Relaxed surfaces of V6O11 (P-1)

Miller indices refer to the conventional cell with roughly a = 5.5 Å, b = 7.0 Å, c = 9.6 Å, alpha = 90.0°, beta = 79.5°, gamma = 70.9°. A slab's termination, or an adsorbate's site, needn't be the most stable one. Unless it was free, the lattice is the bulk crystal's, which may come from another functional.

A (103) slab with H2O added as an adsorbate (H2O67V36, net moment 48 μB), relaxed in r2SCAN+U with the first 32 atoms held:
105
Lattice="6.9589 0 0 2.04 16.8892 0 0 0 23.1497" pbc="T T F"
O 6.459 0.355 5.883
O 2.118 10.45 6.169
O 7.377 3.534 6.306
O 3.187 12.974 6.416
O 4.306 15.686 6.504
O 2.882 1.666 6.726
O 4.193 4.348 6.712
O 1.987 5.623 6.832
V 2.338 3.595 6.897
O 5.528 7.042 6.952
V 5.861 3.464 7.121
O 3.26 8.103 7.053
V 2.646 11.584 7.247
V 3.732 6.241 7.31
O 6.712 9.723 7.254
O 4.471 10.718 7.327
V 6.291 0.155 7.44
V 7.186 6.121 7.43
O 5.657 13.323 7.353
V 3.949 14.352 7.443
V 1.576 9.042 7.503
V 2.873 0.259 7.63
V 4.983 8.876 7.582
O 7.907 12.297 7.67
V 6.142 11.518 7.822
O 6.601 16.142 7.751
V 7.293 14.181 7.881
O 2.066 15.123 7.931
O 5.579 1.938 8.006
O 1.057 0.631 8.42
O 6.446 4.738 8.366
O 7.834 7.529 8.506
O 2.322 3.41 8.736
O 2.236 10.209 8.775
O 3.724 6.098 9.014
O 3.416 12.82 8.977
O 4.481 15.421 9.078
O 4.945 8.759 9.288
O 3.466 0.945 9.488
O 6.018 11.439 9.552
O 6.896 14.214 9.695
V 2.703 16.023 9.698
V 1.717 1.931 9.858
O 7.91 16.819 9.867
V 5.261 1.83 9.987
V 6.164 15.988 9.977
O 4.741 3.749 10.128
V 3.033 4.556 10.135
O 6.996 2.693 10.186
O 1.3 5.42 10.273
V 7.804 7.275 10.35
V 6.5 4.534 10.386
O 6.057 6.45 10.431
V 4.356 7.313 10.585
O 2.607 8.142 10.6
O 7.312 9.2 10.565
V 2.074 9.978 10.64
V 3.239 12.704 10.638
V 5.63 9.922 10.848
O 1.497 11.88 10.819
V 6.69 12.758 10.906
O 2.47 14.515 10.965
O 1.316 0.392 11.134
O 3.839 10.913 11.193
O 2.42 3.102 11.413
O 4.885 13.283 11.57
O 3.633 5.784 11.696
O 5.966 15.86 11.663
O 5.117 1.569 11.954
O 5.028 8.464 11.98
O 6.482 4.357 12.234
O 0.888 7.134 12.339
O 6.279 11.243 12.259
O 1.793 9.956 12.645
O 7.35 13.64 12.723
V 2.125 14.551 12.669
V 1.206 0.319 12.85
V 4.487 11.663 13.041
O 2.753 12.705 12.982
O 8.474 16.321 13.038
V 2.371 2.989 13.114
V 5.77 2.774 13.163
V 7.991 11.727 13.218
V 5.469 14.433 13.176
V 7.12 5.747 13.32
O 3.739 15.385 13.271
V 4.664 0.296 13.415
O 2.878 1.12 13.361
O 0.648 2.116 13.425
V 3.633 5.625 13.396
V 1.521 8.414 13.524
O 4.103 3.756 13.639
O 1.841 4.83 13.76
O 5.364 6.271 13.904
O 3.139 7.537 13.949
V 5.007 8.309 13.887
O 4.453 10.266 13.962
O 5.123 13.089 14.134
O 6.182 15.756 14.232
O 7.004 8.364 14.406
O 5.252 1.355 14.527
O 7.826 11.478 14.772
O 4.911 8.487 16.061
H 5.858 8.563 16.25
H 4.55 9.368 16.226

A (103) slab with H2O added as an adsorbate (H2O67V36, net moment 48 μB), relaxed in r2SCAN+U with the first 32 atoms held:
105
Lattice="6.9589 0 0 2.04 16.8892 0 0 0 23.1497" pbc="T T F"
O 6.459 0.355 5.883
O 2.118 10.45 6.169
O 7.377 3.534 6.306
O 3.187 12.974 6.416
O 4.306 15.686 6.504
O 2.882 1.666 6.726
O 4.193 4.348 6.712
O 1.987 5.623 6.832
V 2.338 3.595 6.897
O 5.528 7.042 6.952
V 5.861 3.464 7.121
O 3.26 8.103 7.053
V 2.646 11.584 7.247
V 3.732 6.241 7.31
O 6.712 9.723 7.254
O 4.471 10.718 7.327
V 6.291 0.155 7.44
V 7.186 6.121 7.43
O 5.657 13.323 7.353
V 3.949 14.352 7.443
V 1.576 9.042 7.503
V 2.873 0.259 7.63
V 4.983 8.876 7.582
O 7.907 12.297 7.67
V 6.142 11.518 7.822
O 6.601 16.142 7.751
V 7.293 14.181 7.881
O 2.066 15.123 7.931
O 5.579 1.938 8.006
O 1.057 0.631 8.42
O 6.446 4.738 8.366
O 7.834 7.529 8.506
O 2.323 3.415 8.737
O 2.235 10.206 8.777
O 3.726 6.095 9.016
O 3.396 12.838 8.998
O 4.478 15.424 9.078
O 4.945 8.757 9.287
O 3.469 0.952 9.483
O 6.008 11.442 9.546
O 6.895 14.225 9.688
V 2.699 15.997 9.725
V 1.718 1.93 9.854
O 7.913 16.827 9.866
V 5.266 1.833 9.984
V 6.166 15.998 9.973
O 4.744 3.751 10.132
V 3.034 4.553 10.136
O 6.998 2.698 10.182
O 1.307 5.428 10.278
V 6.504 4.536 10.38
O 6.062 6.458 10.445
V 7.812 7.287 10.358
V 4.352 7.301 10.562
O 2.612 8.148 10.602
O 7.313 9.205 10.565
V 2.079 9.99 10.642
V 3.215 12.743 10.665
V 5.631 9.94 10.824
O 1.482 11.877 10.822
V 6.678 12.77 10.889
O 2.47 14.534 11.042
O 1.326 0.404 11.118
O 3.833 10.918 11.191
O 2.427 3.102 11.414
O 4.883 13.302 11.554
O 3.636 5.789 11.703
O 5.98 15.888 11.652
O 5.129 1.582 11.959
O 5.026 8.481 11.958
O 6.496 4.354 12.232
O 6.271 11.241 12.245
O 0.911 7.14 12.362
O 7.325 13.63 12.648
O 1.779 9.953 12.666
V 1.234 0.331 12.836
V 2.128 14.561 12.808
O 2.77 12.668 12.948
V 4.484 11.636 13.04
O 8.493 16.365 13.017
V 2.389 2.993 13.116
V 5.473 14.418 13.146
V 5.789 2.776 13.169
V 7.986 11.74 13.171
O 3.792 15.426 13.245
V 7.136 5.736 13.313
V 4.686 0.307 13.413
O 2.908 1.126 13.36
O 0.671 2.125 13.432
V 3.643 5.626 13.402
O 4.12 3.763 13.643
V 1.503 8.426 13.569
O 1.856 4.829 13.766
V 5.02 8.296 13.8
O 5.38 6.274 13.898
O 3.164 7.555 13.995
O 4.462 10.237 13.953
O 5.122 13.09 14.119
O 6.239 15.738 14.226
O 6.939 8.412 14.385
O 5.272 1.352 14.537
O 7.858 11.671 14.759
O 8.664 14.414 14.916
H 7.84 14.915 15.051
H 8.461 13.496 15.184

A (103) slab with H2O added as an adsorbate (H2O67V36, net moment 48 μB), relaxed in r2SCAN+U with the first 32 atoms held:
105
Lattice="6.9589 0 0 2.04 16.8892 0 0 0 23.1497" pbc="T T F"
O 6.459 0.355 5.883
O 2.118 10.45 6.169
O 7.377 3.534 6.306
O 3.187 12.974 6.416
O 4.306 15.686 6.504
O 2.882 1.666 6.726
O 4.193 4.348 6.712
O 1.987 5.623 6.832
V 2.338 3.595 6.897
O 5.528 7.042 6.952
V 5.861 3.464 7.121
O 3.26 8.103 7.053
V 2.646 11.584 7.247
V 3.732 6.241 7.31
O 6.712 9.723 7.254
O 4.471 10.718 7.327
V 6.291 0.155 7.44
V 7.186 6.121 7.43
O 5.657 13.323 7.353
V 3.949 14.352 7.443
V 1.576 9.042 7.503
V 2.873 0.259 7.63
V 4.983 8.876 7.582
O 7.907 12.297 7.67
V 6.142 11.518 7.822
O 6.601 16.142 7.751
V 7.293 14.181 7.881
O 2.066 15.123 7.931
O 5.579 1.938 8.006
O 1.057 0.631 8.42
O 6.446 4.738 8.366
O 7.834 7.529 8.506
O 2.319 3.406 8.73
O 2.227 10.202 8.773
O 3.705 6.102 9.014
O 3.419 12.818 8.973
O 4.486 15.425 9.071
O 4.92 8.772 9.289
O 3.491 0.96 9.489
O 6.017 11.446 9.553
O 6.903 14.215 9.693
V 2.704 16.018 9.693
V 1.72 1.927 9.841
O 7.923 16.811 9.879
V 5.277 1.838 10.046
V 6.176 15.994 9.971
O 4.735 3.777 10.129
V 3.025 4.558 10.113
O 6.996 2.702 10.162
O 1.301 5.428 10.26
V 6.48 4.564 10.401
O 6.027 6.467 10.39
V 7.784 7.26 10.421
V 4.328 7.308 10.553
O 2.576 8.126 10.63
O 7.284 9.179 10.574
V 2.058 9.981 10.648
V 3.243 12.702 10.635
V 5.623 9.942 10.828
O 1.499 11.881 10.815
V 6.692 12.762 10.903
O 2.481 14.514 10.963
O 1.356 0.376 11.112
O 3.834 10.918 11.192
O 2.443 3.096 11.4
O 4.892 13.288 11.566
O 3.604 5.798 11.679
O 5.98 15.868 11.654
O 4.986 8.496 11.948
O 5.15 1.628 12.012
O 6.482 4.364 12.204
O 6.276 11.247 12.253
O 7.746 7.032 12.414
O 1.746 9.945 12.655
O 7.362 13.645 12.71
V 2.143 14.538 12.669
V 1.278 0.267 12.826
V 4.489 11.676 13.044
O 2.756 12.705 12.983
O 8.525 16.327 13.035
V 2.36 2.955 13.086
V 7.985 11.731 13.222
V 5.51 14.438 13.175
V 5.95 2.796 13.302
O 3.772 15.359 13.27
V 4.742 0.328 13.416
O 2.927 1.113 13.368
O 0.735 2.049 13.391
V 3.515 5.763 13.377
V 7.005 5.608 13.55
V 1.36 8.409 13.492
O 4.097 3.76 13.758
O 1.875 4.793 13.789
V 4.945 8.35 13.793
O 5.236 6.354 13.882
O 3.039 7.58 13.944
O 4.423 10.275 13.948
O 5.147 13.099 14.129
O 6.23 15.763 14.203
O 6.822 8.461 14.365
O 5.313 1.346 14.585
H 4.267 3.729 14.711
O 6.396 4.086 14.793
O 7.814 11.525 14.775
H 7.034 3.738 15.421

A (103) slab with H2O added as an adsorbate (H2O67V36, net moment 48 μB), relaxed in r2SCAN+U with the first 32 atoms held:
105
Lattice="6.9589 0 0 2.04 16.8892 0 0 0 23.1497" pbc="T T F"
O 6.459 0.355 5.883
O 2.118 10.45 6.169
O 7.377 3.534 6.306
O 3.187 12.974 6.416
O 4.306 15.686 6.504
O 2.882 1.666 6.726
O 4.193 4.348 6.712
O 1.987 5.623 6.832
V 2.338 3.595 6.897
O 5.528 7.042 6.952
V 5.861 3.464 7.121
O 3.26 8.103 7.053
V 2.646 11.584 7.247
V 3.732 6.241 7.31
O 6.712 9.723 7.254
O 4.471 10.718 7.327
V 6.291 0.155 7.44
V 7.186 6.121 7.43
O 5.657 13.323 7.353
V 3.949 14.352 7.443
V 1.576 9.042 7.503
V 2.873 0.259 7.63
V 4.983 8.876 7.582
O 7.907 12.297 7.67
V 6.142 11.518 7.822
O 6.601 16.142 7.751
V 7.293 14.181 7.881
O 2.066 15.123 7.931
O 5.579 1.938 8.006
O 1.057 0.631 8.42
O 6.446 4.738 8.366
O 7.834 7.529 8.506
O 2.321 3.406 8.734
O 2.23 10.203 8.78
O 3.731 6.092 9.015
O 3.407 12.815 8.984
O 4.48 15.419 9.077
O 4.951 8.76 9.287
O 3.467 0.942 9.488
O 6.006 11.45 9.552
O 6.898 14.219 9.692
V 2.703 16.023 9.696
V 1.715 1.927 9.857
O 7.91 16.816 9.867
V 5.264 1.829 9.989
V 6.162 15.992 9.976
O 4.747 3.744 10.129
V 3.037 4.548 10.131
O 6.999 2.689 10.181
O 1.309 5.422 10.275
V 6.506 4.534 10.386
V 7.818 7.278 10.387
O 6.064 6.453 10.454
V 4.357 7.299 10.552
O 2.621 8.151 10.583
O 7.31 9.204 10.559
V 3.23 12.699 10.644
V 2.072 9.961 10.672
V 5.637 9.937 10.82
O 1.481 11.873 10.844
V 6.676 12.77 10.893
O 2.469 14.515 10.965
O 1.318 0.389 11.133
O 3.831 10.911 11.209
O 2.427 3.092 11.406
O 4.877 13.283 11.563
O 3.638 5.777 11.679
O 5.961 15.858 11.66
O 5.023 8.485 11.949
O 5.127 1.566 11.957
O 6.505 4.349 12.227
O 6.266 11.246 12.253
O 0.944 7.189 12.356
O 1.757 9.941 12.682
O 7.346 13.648 12.701
V 2.128 14.555 12.669
V 1.212 0.317 12.85
V 4.49 11.64 13.044
O 2.754 12.698 12.981
O 8.478 16.317 13.035
V 2.38 2.983 13.108
V 5.785 2.776 13.163
V 7.975 11.753 13.177
V 5.465 14.428 13.172
V 7.169 5.778 13.261
O 3.741 15.381 13.273
V 4.668 0.296 13.415
O 2.886 1.113 13.358
O 0.659 2.109 13.425
V 3.646 5.608 13.378
O 4.112 3.743 13.633
O 1.856 4.822 13.735
V 1.529 8.467 13.74
V 5.024 8.242 13.778
O 5.393 6.244 13.85
O 3.204 7.49 13.98
O 4.457 10.231 13.974
O 5.119 13.078 14.122
O 6.186 15.749 14.225
O 6.901 8.339 14.407
O 5.261 1.35 14.527
O 7.76 11.604 14.755
H 3.077 9.894 15.18
O 2.206 9.526 15.427
H 1.621 10.318 15.485

A (103) slab with H2O added as an adsorbate (H2O67V36, net moment 48 μB), relaxed in r2SCAN+U with the first 32 atoms held:
105
Lattice="6.9589 0 0 2.04 16.8892 0 0 0 23.1497" pbc="T T F"
O 6.459 0.355 5.883
O 2.118 10.45 6.169
O 7.377 3.534 6.306
O 3.187 12.974 6.416
O 4.306 15.686 6.504
O 2.882 1.666 6.726
O 4.193 4.348 6.712
O 1.987 5.623 6.832
V 2.338 3.595 6.897
O 5.528 7.042 6.952
V 5.861 3.464 7.121
O 3.26 8.103 7.053
V 2.646 11.584 7.247
V 3.732 6.241 7.31
O 6.712 9.723 7.254
O 4.471 10.718 7.327
V 6.291 0.155 7.44
V 7.186 6.121 7.43
O 5.657 13.323 7.353
V 3.949 14.352 7.443
V 1.576 9.042 7.503
V 2.873 0.259 7.63
V 4.983 8.876 7.582
O 7.907 12.297 7.67
V 6.142 11.518 7.822
O 6.601 16.142 7.751
V 7.293 14.181 7.881
O 2.066 15.123 7.931
O 5.579 1.938 8.006
O 1.057 0.631 8.42
O 6.446 4.738 8.366
O 7.834 7.529 8.506
O 2.322 3.407 8.733
O 2.231 10.203 8.777
O 3.716 6.098 9.014
O 3.416 12.817 8.979
O 4.483 15.423 9.076
O 4.934 8.767 9.288
O 3.473 0.949 9.49
O 6.017 11.447 9.553
O 6.9 14.216 9.694
V 2.705 16.023 9.697
V 1.714 1.929 9.852
O 7.915 16.817 9.87
V 5.269 1.831 10.007
V 6.168 15.992 9.975
O 4.74 3.755 10.126
V 3.031 4.552 10.124
O 6.996 2.702 10.17
O 1.302 5.423 10.26
V 6.493 4.545 10.392
O 6.045 6.46 10.41
V 7.796 7.268 10.384
V 4.341 7.303 10.554
O 2.594 8.133 10.617
O 7.3 9.19 10.57
V 2.068 9.977 10.649
V 3.241 12.703 10.642
V 5.631 9.94 10.83
O 1.498 11.878 10.821
V 6.692 12.764 10.907
O 2.475 14.517 10.967
O 1.324 0.393 11.131
O 3.835 10.913 11.197
O 2.425 3.1 11.402
O 4.89 13.289 11.568
O 3.621 5.785 11.685
O 5.977 15.869 11.66
O 5.159 1.599 11.977
O 5.011 8.482 11.955
O 6.489 4.363 12.218
O 6.278 11.247 12.254
O 7.805 7.07 12.379
O 1.767 9.939 12.655
O 7.356 13.645 12.719
V 2.136 14.548 12.672
V 1.234 0.311 12.847
V 4.491 11.656 13.049
O 2.757 12.705 12.982
O 8.495 16.327 13.044
V 2.402 2.978 13.1
V 5.81 2.8 13.233
V 7.99 11.728 13.219
V 5.484 14.432 13.176
O 2.914 1.118 13.349
O 3.754 15.382 13.273
V 4.703 0.309 13.418
V 3.6 5.638 13.382
V 7.087 5.677 13.434
O 0.695 2.096 13.457
V 1.444 8.402 13.527
O 4.096 3.764 13.659
O 1.869 4.81 13.794
V 4.977 8.304 13.795
O 5.31 6.295 13.927
O 4.448 10.249 13.945
O 3.108 7.555 13.974
O 5.134 13.092 14.133
O 6.203 15.763 14.219
O 6.895 8.398 14.379
O 5.272 1.352 14.565
O 7.821 11.508 14.772
O 6.473 4.091 14.975
H 7.115 3.582 15.484
H 5.679 4.243 15.503

A (103) slab with NH3 added as an adsorbate (H3NO66V36, net moment 48 μB), relaxed in r2SCAN+U with the first 32 atoms held:
106
Lattice="6.9589 0 0 2.04 16.8892 0 0 0 23.1497" pbc="T T F"
O 6.459 0.355 5.883
O 2.118 10.45 6.169
O 7.377 3.534 6.306
O 3.187 12.974 6.416
O 4.306 15.686 6.504
O 2.882 1.666 6.726
O 4.193 4.348 6.712
O 1.987 5.623 6.832
V 2.338 3.595 6.897
O 5.528 7.042 6.952
V 5.861 3.464 7.121
O 3.26 8.103 7.053
V 2.646 11.584 7.247
V 3.732 6.241 7.31
O 6.712 9.723 7.254
O 4.471 10.718 7.327
V 6.291 0.155 7.44
V 7.186 6.121 7.43
O 5.657 13.323 7.353
V 3.949 14.352 7.443
V 1.576 9.042 7.503
V 2.873 0.259 7.63
V 4.983 8.876 7.582
O 7.907 12.297 7.67
V 6.142 11.518 7.822
O 6.601 16.142 7.751
V 7.293 14.181 7.881
O 2.066 15.123 7.931
O 5.579 1.938 8.006
O 1.057 0.631 8.42
O 6.446 4.738 8.366
O 7.834 7.529 8.506
O 2.321 3.41 8.736
O 2.237 10.211 8.773
O 3.723 6.099 9.013
O 3.417 12.822 8.977
O 4.481 15.423 9.078
O 4.944 8.761 9.289
O 3.465 0.945 9.488
O 6.017 11.44 9.551
O 6.895 14.216 9.696
V 2.704 16.025 9.697
V 1.716 1.933 9.858
O 7.909 16.821 9.867
V 5.26 1.831 9.985
V 6.164 15.99 9.977
O 4.74 3.747 10.127
V 3.032 4.558 10.135
O 6.995 2.694 10.188
O 1.298 5.419 10.272
V 7.801 7.276 10.347
V 6.497 4.536 10.383
O 6.054 6.451 10.431
V 4.355 7.321 10.591
O 2.602 8.142 10.602
O 7.312 9.201 10.564
V 2.073 9.98 10.637
V 3.239 12.704 10.638
O 1.498 11.882 10.817
V 5.628 9.916 10.854
V 6.69 12.757 10.903
O 2.471 14.517 10.964
O 1.316 0.393 11.134
O 3.84 10.916 11.194
O 2.421 3.103 11.414
O 4.886 13.284 11.57
O 3.638 5.785 11.696
O 5.966 15.864 11.663
O 5.116 1.567 11.955
O 5.022 8.469 11.983
O 6.479 4.358 12.235
O 0.888 7.128 12.337
O 6.283 11.244 12.255
O 1.802 9.958 12.642
O 7.351 13.64 12.723
V 2.126 14.55 12.669
V 1.207 0.319 12.851
V 4.489 11.658 13.04
O 2.753 12.705 12.983
O 8.475 16.32 13.041
V 2.374 2.988 13.114
V 5.769 2.773 13.16
V 7.991 11.727 13.216
V 5.469 14.43 13.176
V 7.123 5.744 13.319
O 3.739 15.384 13.273
V 4.665 0.295 13.416
O 2.878 1.12 13.365
O 0.649 2.117 13.426
V 3.632 5.629 13.395
V 1.526 8.413 13.512
O 4.104 3.757 13.644
O 1.842 4.829 13.766
O 5.371 6.271 13.932
V 5.037 8.311 13.926
O 3.13 7.522 13.964
O 4.474 10.263 13.959
O 5.123 13.089 14.135
O 6.183 15.755 14.234
O 7.016 8.367 14.402
O 5.253 1.356 14.529
O 7.82 11.474 14.769
N 4.834 8.472 16.088
H 3.919 8.815 16.36
H 5.526 9.149 16.394
H 5.006 7.601 16.579

A (103) slab with NH3 added as an adsorbate (H3NO66V36, net moment 48 μB), relaxed in r2SCAN+U with the first 32 atoms held:
106
Lattice="6.9589 0 0 2.04 16.8892 0 0 0 23.1497" pbc="T T F"
O 6.459 0.355 5.883
O 2.118 10.45 6.169
O 7.377 3.534 6.306
O 3.187 12.974 6.416
O 4.306 15.686 6.504
O 2.882 1.666 6.726
O 4.193 4.348 6.712
O 1.987 5.623 6.832
V 2.338 3.595 6.897
O 5.528 7.042 6.952
V 5.861 3.464 7.121
O 3.26 8.103 7.053
V 2.646 11.584 7.247
V 3.732 6.241 7.31
O 6.712 9.723 7.254
O 4.471 10.718 7.327
V 6.291 0.155 7.44
V 7.186 6.121 7.43
O 5.657 13.323 7.353
V 3.949 14.352 7.443
V 1.576 9.042 7.503
V 2.873 0.259 7.63
V 4.983 8.876 7.582
O 7.907 12.297 7.67
V 6.142 11.518 7.822
O 6.601 16.142 7.751
V 7.293 14.181 7.881
O 2.066 15.123 7.931
O 5.579 1.938 8.006
O 1.057 0.631 8.42
O 6.446 4.738 8.366
O 7.834 7.529 8.506
O 2.322 3.416 8.736
O 2.237 10.208 8.773
O 3.726 6.096 9.015
O 3.398 12.841 9
O 4.479 15.427 9.078
O 4.946 8.759 9.287
O 3.468 0.952 9.483
O 6.01 11.449 9.548
O 6.899 14.227 9.692
V 2.7 15.99 9.727
V 1.716 1.932 9.852
O 7.914 16.829 9.869
V 5.264 1.835 9.983
V 6.168 16 9.975
O 4.743 3.752 10.13
V 3.032 4.555 10.135
O 6.997 2.699 10.182
O 1.305 5.429 10.278
V 6.503 4.538 10.379
O 6.062 6.459 10.445
V 7.811 7.289 10.356
V 4.351 7.303 10.561
O 2.613 8.148 10.593
O 7.313 9.207 10.559
V 2.08 9.991 10.637
V 3.215 12.748 10.67
V 5.631 9.943 10.822
O 1.48 11.876 10.814
V 6.681 12.773 10.897
O 2.482 14.537 11.042
O 1.323 0.405 11.114
O 3.836 10.918 11.189
O 2.422 3.107 11.413
O 4.888 13.304 11.563
O 3.632 5.793 11.701
O 5.983 15.887 11.659
O 5.12 1.588 11.956
O 5.025 8.484 11.959
O 6.49 4.357 12.231
O 6.273 11.243 12.244
O 0.911 7.144 12.358
O 1.785 9.94 12.648
O 7.326 13.629 12.69
V 1.226 0.339 12.83
V 2.108 14.564 12.821
O 2.765 12.653 12.928
V 4.48 11.64 13.036
O 8.485 16.369 13.024
V 2.379 3.001 13.114
V 5.778 2.781 13.167
V 7.99 11.717 13.17
V 5.472 14.429 13.158
V 7.129 5.744 13.308
O 3.786 15.443 13.257
V 4.674 0.311 13.409
O 2.893 1.136 13.361
O 0.66 2.131 13.432
V 3.636 5.631 13.401
O 4.11 3.77 13.644
V 1.499 8.427 13.569
O 1.847 4.837 13.766
V 5.016 8.299 13.798
O 5.373 6.278 13.898
O 3.159 7.56 13.998
O 4.46 10.244 13.954
O 5.093 13.106 14.133
O 6.216 15.757 14.23
O 6.937 8.404 14.387
O 5.259 1.362 14.535
O 7.851 11.564 14.749
N 1.873 14.374 14.991
H 8.561 13.43 15.268
H 8.107 15.013 15.304
H 2.746 14.609 15.45

A (103) slab with NH3 added as an adsorbate (H3NO66V36, net moment 48 μB), relaxed in r2SCAN+U with the first 32 atoms held:
106
Lattice="6.9589 0 0 2.04 16.8892 0 0 0 23.1497" pbc="T T F"
O 6.459 0.355 5.883
O 2.118 10.45 6.169
O 7.377 3.534 6.306
O 3.187 12.974 6.416
O 4.306 15.686 6.504
O 2.882 1.666 6.726
O 4.193 4.348 6.712
O 1.987 5.623 6.832
V 2.338 3.595 6.897
O 5.528 7.042 6.952
V 5.861 3.464 7.121
O 3.26 8.103 7.053
V 2.646 11.584 7.247
V 3.732 6.241 7.31
O 6.712 9.723 7.254
O 4.471 10.718 7.327
V 6.291 0.155 7.44
V 7.186 6.121 7.43
O 5.657 13.323 7.353
V 3.949 14.352 7.443
V 1.576 9.042 7.503
V 2.873 0.259 7.63
V 4.983 8.876 7.582
O 7.907 12.297 7.67
V 6.142 11.518 7.822
O 6.601 16.142 7.751
V 7.293 14.181 7.881
O 2.066 15.123 7.931
O 5.579 1.938 8.006
O 1.057 0.631 8.42
O 6.446 4.738 8.366
O 7.834 7.529 8.506
O 2.322 3.41 8.719
O 2.232 10.205 8.778
O 3.688 6.099 9.018
O 3.417 12.823 8.979
O 4.484 15.436 9.074
O 4.936 8.754 9.288
O 3.504 0.968 9.499
O 6.012 11.448 9.551
O 6.904 14.222 9.694
V 2.704 16.024 9.698
V 1.74 1.91 9.848
O 7.917 16.841 9.874
V 5.288 1.867 10.046
V 6.178 16.004 9.973
O 7.056 2.713 10.137
O 4.702 3.796 10.126
V 2.977 4.571 10.132
V 6.432 4.489 10.338
O 1.254 5.387 10.302
O 6.032 6.429 10.435
V 7.782 7.256 10.367
V 4.328 7.293 10.558
O 2.587 8.14 10.606
O 7.3 9.196 10.562
V 2.065 9.975 10.65
V 3.238 12.702 10.641
V 5.63 9.936 10.828
O 1.494 11.879 10.818
V 6.689 12.765 10.904
O 2.473 14.518 10.963
O 1.328 0.385 11.129
O 3.831 10.913 11.196
O 2.424 3.09 11.397
O 4.888 13.291 11.564
O 3.603 5.793 11.704
O 5.977 15.875 11.652
O 5.185 1.637 12
O 5.004 8.481 11.954
O 6.435 4.305 12.217
O 6.275 11.247 12.252
O 0.862 7.123 12.357
O 1.77 9.941 12.653
O 7.353 13.644 12.715
V 2.133 14.547 12.668
V 1.232 0.306 12.843
V 4.489 11.651 13.047
O 2.755 12.705 12.976
O 8.491 16.326 13.036
V 2.382 2.971 13.099
V 7.988 11.728 13.215
V 5.481 14.428 13.171
O 2.916 1.118 13.335
V 5.816 2.828 13.348
V 7.066 5.666 13.267
O 3.749 15.375 13.273
V 4.703 0.314 13.408
V 3.59 5.634 13.4
O 0.691 2.074 13.462
V 1.453 8.415 13.552
O 4.051 3.761 13.677
O 1.812 4.82 13.765
V 4.985 8.301 13.792
O 5.337 6.279 13.907
O 4.446 10.246 13.945
O 3.117 7.551 13.995
O 5.132 13.091 14.131
O 6.199 15.763 14.2
O 6.892 8.43 14.374
O 5.253 1.318 14.597
O 7.825 11.509 14.769
N 6.386 3.831 15.296
H 7.369 4.003 15.483
H 5.848 4.641 15.586
H 6.097 3.042 15.87
